Relaxed surfaces of MgCd3Se4 (P-43m)

Miller indices refer to the conventional cell with roughly a = 6.1 Å. A slab's termination, or an adsorbate's site, needn't be the most stable one. Unless it was free, the lattice is the bulk crystal's, which may come from another functional.

A (110) slab (9 Cd, 3 Mg and 12 Se atoms), relaxed in r2SCAN+rVV10 with the first 8 atoms held:
24
Lattice="6.057 0 0 0 8.5659 0 0 0 25.1333" pbc="T T F"
Mg 0 0 11.473
Se 4.575 2.096 11.473
Cd 0 4.283 11.473
Se 4.575 6.47 11.473
Se 1.482 0 13.568
Cd 3.028 2.141 13.614
Cd 3.028 6.424 13.614
Se 1.482 4.283 13.66
Se 4.465 2.188 7.003
Se 4.465 6.378 7.003
Cd 5.643 0 7.674
Mg 5.684 4.283 7.653
Cd 3.095 2.138 9.24
Cd 3.095 6.428 9.24
Se 1.525 4.283 9.313
Se 1.524 0 9.411
Se 4.618 2.171 15.727
Se 4.618 6.395 15.727
Mg 0.021 4.283 15.816
Cd 0.09 0 15.857
Cd 2.625 2.157 17.385
Cd 2.625 6.409 17.385
Se 1.322 4.283 18.005
Se 1.425 0 18.115

A (100) slab (9 Cd, 3 Mg and 12 Se atoms), relaxed in r2SCAN+rVV10:
24
Lattice="6.057 0 0 0 6.057 0 0 0 32.551" pbc="T T F"
Cd 3.028 0 8.526
Se 4.799 1.682 8.682
Se 1.258 4.375 8.682
Mg 0 0 10.22
Cd 3.028 3.028 10.185
Se 1.519 1.456 11.703
Se 4.538 4.601 11.703
Cd 0 3.028 13.189
Cd 3.028 0 13.306
Se 4.598 1.505 14.794
Se 1.459 4.552 14.794
Mg 0 0 16.275
Cd 3.028 3.028 16.275
Se 1.505 1.459 17.757
Se 4.552 4.598 17.757
Cd 0 3.028 19.245
Cd 3.028 0 19.362
Se 4.601 1.519 20.848
Se 1.456 4.538 20.848
Mg 0 0 22.331
Cd 3.028 3.028 22.366
Se 1.682 1.258 23.869
Se 4.375 4.799 23.869
Cd 0 3.028 24.025

A (210) slab (12 Cd, 4 Mg and 16 Se atoms), relaxed in r2SCAN+rVV10 with the first 14 atoms held:
32
Lattice="6.057 0 0 0 13.5439 0 0 0 26.5695" pbc="T T F"
Cd 3.028 4.063 11.253
Mg 0 10.835 11.253
Se 4.575 12.823 11.916
Se 1.482 6.08 11.974
Cd 0 1.354 12.608
Cd 3.028 8.126 12.608
Se 1.482 10.172 13.241
Se 4.575 3.43 13.299
Mg 0 5.418 13.962
Cd 3.028 12.189 13.962
Se 4.575 7.406 14.625
Se 1.482 0.663 14.683
Cd 3.028 2.709 15.316
Cd 0 9.481 15.316
Se 4.289 0.943 7.791
Cd 5.99 12.83 8.413
Mg 5.525 2.752 9.078
Se 4.312 4.896 9.095
Se 1.617 11.262 9.249
Cd 2.955 13.438 9.903
Cd 5.569 6.75 10.388
Se 1.444 2.029 10.497
Se 4.406 9.011 10.526
Se 1.313 4.595 16.009
Se 4.538 11.574 16.044
Cd 2.558 6.808 16.16
Mg 5.978 0.099 16.659
Se 4.74 2.238 17.336
Se 1.267 8.623 17.483
Cd 2.474 10.843 17.456
Cd 2.969 0.774 18.17
Se 1.187 12.729 18.746

A (310) slab (18 Cd, 6 Mg and 24 Se atoms), relaxed in r2SCAN+rVV10 with the first 24 atoms held:
48
Lattice="6.057 0 0 0 19.1539 0 0 0 28.7454" pbc="T T F"
Cd 3.028 2.873 11.978
Se 4.575 7.703 11.999
Cd 3.028 12.45 11.978
Se 4.575 17.197 11.958
Cd 0 0 12.936
Mg 0 9.577 12.936
Se 1.482 14.386 12.895
Se 1.482 4.768 12.977
Se 4.575 1.956 13.914
Cd 3.028 6.704 13.894
Se 4.575 11.451 13.873
Cd 3.028 16.281 13.894
Se 1.482 8.64 14.81
Mg 0 3.831 14.852
Cd 0 13.408 14.852
Se 1.482 18.176 14.893
Cd 3.028 0.958 15.809
Se 4.575 5.705 15.789
Cd 3.028 10.535 15.809
Se 4.575 15.364 15.83
Se 1.482 2.894 16.726
Cd 0 7.662 16.767
Se 1.482 12.43 16.808
Mg 0 17.239 16.767
Se 4.273 0.176 8.077
Cd 5.974 17.614 8.486
Se 1.61 15.965 9.123
Mg 5.503 1.794 9.607
Se 4.278 3.91 9.882
Se 4.356 13.616 9.957
Cd 2.932 18.059 10.063
Cd 6.052 11.886 10.347
Se 1.439 0.946 10.925
Mg 6.02 15.273 11.027
Se 1.7 10.302 11.092
Cd 5.616 5.483 11.404
Cd 2.609 5.067 17.323
Se 4.812 0.17 17.669
Cd 2.977 14.434 17.724
Se 4.538 9.653 17.798
Cd 3.029 17.821 18.395
Mg 5.956 11.63 18.677
Se 1.254 16.167 18.773
Se 1.239 6.596 18.866
Cd 2.461 8.794 19.107
Se 4.721 13.674 19.636
Cd 2.942 12.126 20.278
Se 1.164 10.48 20.649

A (110) slab (18 Cd, 6 Mg and 24 Se atoms), relaxed in r2SCAN+rVV10:
48
Lattice="8.5659 0 0 0 12.114 0 0 0 27.3207" pbc="T T F"
Se 0 10.639 6.998
Se 4.283 10.707 7.14
Cd 2.132 9.557 7.839
Cd 6.434 9.557 7.839
Cd 0 0.2 9.089
Se 2.193 1.612 9.11
Se 6.373 1.612 9.11
Mg 4.283 0.162 9.194
Se 2.175 7.41 9.388
Se 6.391 7.41 9.388
Mg 4.283 6.177 9.994
Cd 0 6.196 10.093
Se 0 10.614 11.334
Se 4.283 10.595 11.301
Cd 2.143 2.733 11.394
Cd 6.423 2.733 11.394
Cd 2.131 9.089 11.591
Cd 6.435 9.089 11.591
Se 4.283 4.347 11.652
Se 0 4.322 11.803
Mg 0 11.974 13.495
Cd 4.283 11.976 13.535
Se 2.093 7.419 13.636
Se 6.473 7.419 13.636
Se 2.093 1.362 13.684
Se 6.473 1.362 13.684
Mg 0 5.917 13.825
Cd 4.283 5.919 13.786
Se 0 10.379 15.518
Cd 2.131 3.032 15.73
Cd 6.435 3.032 15.73
Se 4.283 10.404 15.668
Cd 2.143 8.79 15.926
Cd 6.423 8.79 15.926
Se 4.283 4.538 16.019
Se 0 4.557 15.987
Cd 0 0.139 17.227
Mg 4.283 0.12 17.326
Se 2.175 1.353 17.932
Se 6.391 1.353 17.932
Mg 4.283 6.219 18.127
Cd 0 6.257 18.232
Se 2.193 7.669 18.21
Se 6.373 7.669 18.21
Cd 2.132 3.5 19.481
Cd 6.434 3.5 19.481
Se 4.283 4.65 20.181
Se 0 4.582 20.323
